Relaxed structures from a DFT study of the etch step (*Si)2(*SiH)Si(NH2) + HF(g) → (*Si)2SiF(NH2) + *SiH2 (HF breaking the Si-Si dimer bond) on Si(100)-(2×1), with one H on each dimer atom

They can include metastable forms, forms that only their symmetry keeps from distorting, and reference structures, such as a clean host or a free molecule. Many lattices were held, and may come from another functional. Learned potentials proposed many of the starting structures, and made any amorphous part.

A slab (1 F, 26 H, 1 N and 56 Si atoms), relaxed in r2SCAN+rVV10 with the first 32 atoms held:
84
Lattice="10.8715 0 0 0 10.8715 0 0 0 25" pbc="T T F"
H 0.806 0.806 6.005
H 6.239 0.804 6
H 1.912 1.912 6.005
H 7.35 1.914 6
H 3.524 3.524 6.005
H 8.957 3.522 6
H 4.63 4.63 6.005
H 10.068 4.632 6
H 0.804 6.239 6
H 6.242 6.242 6.005
H 7.348 7.348 6.005
H 1.914 7.35 6
H 3.522 8.957 6
H 8.959 8.959 6.005
H 4.632 10.068 6
H 10.066 10.066 6.005
Si 0 0 6.928
Si 5.436 0 6.928
Si 2.718 2.718 6.928
Si 8.154 2.718 6.928
Si 0 5.436 6.928
Si 5.436 5.436 6.928
Si 2.718 8.154 6.928
Si 8.154 8.154 6.928
Si 4.077 1.359 8.287
Si 9.513 1.359 8.287
Si 1.359 4.077 8.287
Si 6.795 4.077 8.287
Si 4.077 6.795 8.287
Si 9.513 6.795 8.287
Si 1.359 9.513 8.287
Si 6.795 9.513 8.287
Si 8.13 0.025 9.642
Si 5.46 2.696 9.643
Si 10.846 2.742 9.641
Si 8.174 5.413 9.642
Si 2.696 5.459 9.643
Si 0.025 8.13 9.642
Si 5.413 8.174 9.642
Si 2.741 10.848 9.641
Si 1.359 1.362 10.911
Si 4.08 4.079 10.918
Si 6.793 6.793 10.918
Si 9.512 9.512 10.912
Si 6.797 1.363 11.084
Si 9.508 4.076 11.081
Si 1.36 6.794 11.082
Si 4.078 9.51 11.079
Si 0 0.001 12.223
Si 2.721 2.717 12.226
Si 5.442 5.431 12.242
Si 8.155 8.153 12.226
Si 8.152 2.723 12.491
Si 10.864 5.438 12.476
Si 2.722 8.151 12.483
Si 5.439 10.867 12.474
Si 9.589 1.279 13.719
Si 4.006 1.43 13.71
Si 1.427 4.001 13.71
Si 6.724 4.158 13.746
Si 4.164 6.725 13.732
Si 9.425 6.864 13.72
Si 6.87 9.43 13.713
Si 1.281 9.589 13.713
Si 2.216 0.504 14.928
Si 0.513 2.204 14.93
Si 4.93 3.208 14.939
Si 3.229 4.917 14.92
Si 10.362 8.658 14.926
Si 8.658 10.36 14.934
Si 7.648 5.95 14.972
Si 5.952 7.657 14.962
H 2.59 0.13 16.325
H 0.145 2.584 16.328
H 5.264 2.819 16.338
H 5.567 8.1 16.33
H 10.747 8.281 16.321
H 8.286 10.734 16.33
H 8.07 5.579 16.35
N 2.919 5.389 16.609
H 2.414 6.263 16.724
H 4.427 5.52 17.139
H 2.45 4.684 17.171
F 5.394 5.529 17.294

A slab (1 F, 26 H, 1 N and 56 Si atoms), relaxed in r2SCAN+rVV10 with the first 32 atoms held:
84
Lattice="10.8715 0 0 0 10.8715 0 0 0 25" pbc="T T F"
H 0.806 0.806 6.005
H 6.239 0.804 6
H 1.912 1.912 6.005
H 7.35 1.914 6
H 3.524 3.524 6.005
H 8.957 3.522 6
H 4.63 4.63 6.005
H 10.068 4.632 6
H 0.804 6.239 6
H 6.242 6.242 6.005
H 7.348 7.348 6.005
H 1.914 7.35 6
H 3.522 8.957 6
H 8.959 8.959 6.005
H 4.632 10.068 6
H 10.066 10.066 6.005
Si 0 0 6.928
Si 5.436 0 6.928
Si 2.718 2.718 6.928
Si 8.154 2.718 6.928
Si 0 5.436 6.928
Si 5.436 5.436 6.928
Si 2.718 8.154 6.928
Si 8.154 8.154 6.928
Si 4.077 1.359 8.287
Si 9.513 1.359 8.287
Si 1.359 4.077 8.287
Si 6.795 4.077 8.287
Si 4.077 6.795 8.287
Si 9.513 6.795 8.287
Si 1.359 9.513 8.287
Si 6.795 9.513 8.287
Si 8.131 0.023 9.642
Si 5.46 2.694 9.642
Si 10.848 2.742 9.641
Si 8.173 5.414 9.642
Si 2.695 5.458 9.643
Si 0.024 8.13 9.642
Si 5.412 8.177 9.642
Si 2.741 10.849 9.641
Si 1.361 1.361 10.915
Si 4.08 4.076 10.915
Si 6.791 6.795 10.918
Si 9.512 9.511 10.914
Si 6.795 1.358 11.083
Si 9.509 4.077 11.078
Si 1.361 6.796 11.083
Si 4.075 9.511 11.08
Si 2.725 2.715 12.23
Si 5.433 5.434 12.236
Si 8.154 8.152 12.229
Si 0.003 10.87 12.226
Si 8.156 2.717 12.482
Si 10.866 5.437 12.474
Si 2.722 8.154 12.485
Si 5.44 10.863 12.48
Si 9.589 1.277 13.718
Si 4.002 1.421 13.721
Si 1.43 4.001 13.706
Si 6.725 4.154 13.723
Si 4.151 6.717 13.729
Si 9.435 6.87 13.719
Si 6.871 9.428 13.724
Si 1.28 9.587 13.72
Si 2.208 0.504 14.938
Si 0.508 2.209 14.928
Si 4.899 3.247 14.895
Si 7.651 5.943 14.946
Si 5.944 7.641 14.949
Si 10.365 8.656 14.94
Si 8.662 10.359 14.937
Si 3.17 4.962 14.958
H 2.582 0.134 16.335
H 0.135 2.591 16.325
H 5.282 2.87 16.309
H 8.049 5.562 16.331
H 5.571 8.029 16.34
H 10.741 8.283 16.334
H 8.287 10.742 16.33
N 2.607 5.456 16.51
H 1.882 4.917 16.963
H 5.432 4.323 17.217
H 3.281 5.791 17.187
F 5.477 5.175 17.599

A slab (1 F, 26 H, 1 N and 56 Si atoms), relaxed in r2SCAN+rVV10 with the first 32 atoms held:
84
Lattice="10.8715 0 0 0 10.8715 0 0 0 25" pbc="T T F"
H 0.806 0.806 6.005
H 6.239 0.804 6
H 1.912 1.912 6.005
H 7.35 1.914 6
H 3.524 3.524 6.005
H 8.957 3.522 6
H 4.63 4.63 6.005
H 10.068 4.632 6
H 0.804 6.239 6
H 6.242 6.242 6.005
H 7.348 7.348 6.005
H 1.914 7.35 6
H 3.522 8.957 6
H 8.959 8.959 6.005
H 4.632 10.068 6
H 10.066 10.066 6.005
Si 0 0 6.928
Si 5.436 0 6.928
Si 2.718 2.718 6.928
Si 8.154 2.718 6.928
Si 0 5.436 6.928
Si 5.436 5.436 6.928
Si 2.718 8.154 6.928
Si 8.154 8.154 6.928
Si 4.077 1.359 8.287
Si 9.513 1.359 8.287
Si 1.359 4.077 8.287
Si 6.795 4.077 8.287
Si 4.077 6.795 8.287
Si 9.513 6.795 8.287
Si 1.359 9.513 8.287
Si 6.795 9.513 8.287
Si 8.13 0.023 9.642
Si 5.459 2.694 9.642
Si 10.849 2.742 9.642
Si 8.174 5.414 9.642
Si 2.695 5.459 9.643
Si 0.024 8.13 9.642
Si 5.412 8.177 9.642
Si 2.741 10.85 9.641
Si 1.361 1.361 10.915
Si 4.079 4.077 10.916
Si 6.791 6.795 10.917
Si 9.512 9.512 10.913
Si 6.795 1.359 11.083
Si 9.511 4.077 11.079
Si 1.362 6.797 11.083
Si 4.075 9.512 11.08
Si 0.001 0 12.225
Si 2.722 2.719 12.232
Si 5.431 5.438 12.235
Si 8.152 8.155 12.228
Si 8.157 2.716 12.482
Si 10.87 5.436 12.476
Si 2.725 8.153 12.485
Si 5.439 10.865 12.481
Si 9.591 1.279 13.719
Si 3.998 1.423 13.72
Si 1.432 4.002 13.716
Si 6.728 4.158 13.72
Si 4.145 6.71 13.733
Si 9.434 6.87 13.715
Si 6.869 9.428 13.725
Si 1.284 9.591 13.716
Si 2.205 0.507 14.942
Si 0.505 2.212 14.938
Si 4.915 3.238 14.899
Si 7.65 5.947 14.945
Si 5.939 7.641 14.947
Si 10.366 8.66 14.931
Si 8.661 10.361 14.936
Si 3.189 4.934 14.978
H 2.584 0.128 16.335
H 0.122 2.587 16.331
H 5.295 2.846 16.309
H 8.053 5.565 16.329
H 5.569 8.029 16.339
H 10.745 8.28 16.326
H 8.291 10.737 16.332
N 2.686 5.215 16.6
H 1.748 5.534 16.79
H 5.463 4.261 17.256
H 3.35 5.569 17.276
F 5.5 5.13 17.601

A slab (1 F, 26 H, 1 N and 56 Si atoms), relaxed in r2SCAN+rVV10 with the first 32 atoms held:
84
Lattice="10.8715 0 0 0 10.8715 0 0 0 25" pbc="T T F"
H 0.806 0.806 6.006
H 6.239 0.804 6
H 1.912 1.912 6.006
H 7.35 1.914 6
H 3.524 3.524 6.006
H 8.957 3.522 6
H 4.63 4.63 6.006
H 10.068 4.632 6
H 0.804 6.239 6
H 6.242 6.242 6.006
H 7.348 7.348 6.006
H 1.914 7.35 6
H 3.522 8.957 6
H 8.959 8.959 6.006
H 4.632 10.068 6
H 10.066 10.066 6.006
Si 0 0 6.928
Si 5.436 0 6.928
Si 2.718 2.718 6.928
Si 8.154 2.718 6.928
Si 0 5.436 6.928
Si 5.436 5.436 6.928
Si 2.718 8.154 6.928
Si 8.154 8.154 6.928
Si 4.077 1.359 8.287
Si 9.513 1.359 8.287
Si 1.359 4.077 8.287
Si 6.795 4.077 8.287
Si 4.077 6.795 8.287
Si 9.513 6.795 8.287
Si 1.359 9.513 8.287
Si 6.795 9.513 8.287
Si 8.129 0.025 9.643
Si -0.001 2.733 9.644
Si 5.46 2.694 9.645
Si 8.161 5.419 9.639
Si 2.693 5.461 9.646
Si 0.022 8.132 9.64
Si 5.421 8.155 9.644
Si 2.735 10.865 9.639
Si 4.076 4.077 10.919
Si 9.511 9.512 10.914
Si 1.391 1.382 10.959
Si 9.515 4.081 11.035
Si 6.772 6.763 10.96
Si 4.073 9.511 11.035
Si 6.795 1.36 11.086
Si 1.355 6.799 11.082
Si 0.003 0.007 12.226
Si 8.146 8.15 12.229
Si 2.763 2.754 12.301
Si 5.4 5.39 12.3
Si 8.182 2.742 12.445
Si 10.838 5.436 12.449
Si 2.718 8.189 12.45
Si 5.413 10.843 12.445
Si 9.586 1.292 13.702
Si 4.033 1.396 13.746
Si 1.379 4.022 13.715
Si 6.756 4.118 13.747
Si 4.131 6.774 13.713
Si 9.43 6.873 13.719
Si 6.861 9.439 13.705
Si 1.277 9.595 13.718
Si 2.207 0.505 14.947
Si 0.496 2.207 14.939
Si 7.647 5.944 14.947
Si 5.946 7.656 14.94
Si 10.346 8.678 14.922
Si 8.653 10.373 14.907
Si 5.673 2.478 15.04
Si 2.717 5.438 15.011
H 6.725 1.426 15.179
F 3.652 4.502 15.945
N 1.716 6.443 15.954
H 2.558 0.12 16.347
H 0.113 2.578 16.334
H 8.031 5.591 16.347
H 5.572 8.039 16.335
H 8.3 10.729 16.312
H 5.297 2.853 16.421
H 0.887 6.097 16.416
H 2.063 7.277 16.405
H 10.65 8.377 16.351
